Relaxed crystal structures

Li2AgP (P63/mmc), relaxed in r2SCAN+rVV10:
{"group": "P6_3/mmc", "cell": {"a": 4.324, "c": 7.589}, "sites": [["Ag", "2b", 0, 0, 0.25], ["Li", "4f", "1/3", "2/3", 0.5814], ["P", "2c", "1/3", "2/3", 0.25]]}

Na2CuP (P63/mmc), relaxed in r2SCAN+rVV10:
{"group": "P6_3/mmc", "cell": {"a": 4.219, "c": 9.252}, "sites": [["Cu", "2b", 0, 0, 0.25], ["Na", "4f", "1/3", "2/3", 0.5856], ["P", "2c", "1/3", "2/3", 0.25]]}

KNa2P (P63/mmc), relaxed in r2SCAN+rVV10:
{"group": "P6_3/mmc", "cell": {"a": 5.406, "c": 8.691}, "sites": [["K", "2b", 0, 0, 0.25], ["Na", "4f", "1/3", "2/3", 0.5738], ["P", "2c", "1/3", "2/3", 0.25]]}

Li2AgP (P63/mmc), relaxed in r2SCAN+rVV10:
{"group": "P6_3/mmc", "cell": {"a": 4.226, "c": 8.593}, "sites": [["P", "2b", 0, 0, 0.25], ["Li", "4f", "1/3", "2/3", 0.5975], ["Ag", "2c", "1/3", "2/3", 0.25]]}

LiCa2P (P63/mmc), relaxed in r2SCAN+rVV10:
{"group": "P6_3/mmc", "cell": {"a": 4.136, "c": 14.001}, "sites": [["Li", "2b", 0, 0, 0.25], ["Ca", "4f", "1/3", "2/3", 0.6142], ["P", "2c", "1/3", "2/3", 0.25]]}

NaCa2P (P63/mmc), relaxed in r2SCAN+rVV10:
{"group": "P6_3/mmc", "cell": {"a": 4.48, "c": 13.565}, "sites": [["Na", "2b", 0, 0, 0.25], ["Ca", "4f", "1/3", "2/3", 0.6114], ["P", "2c", "1/3", "2/3", 0.25]]}
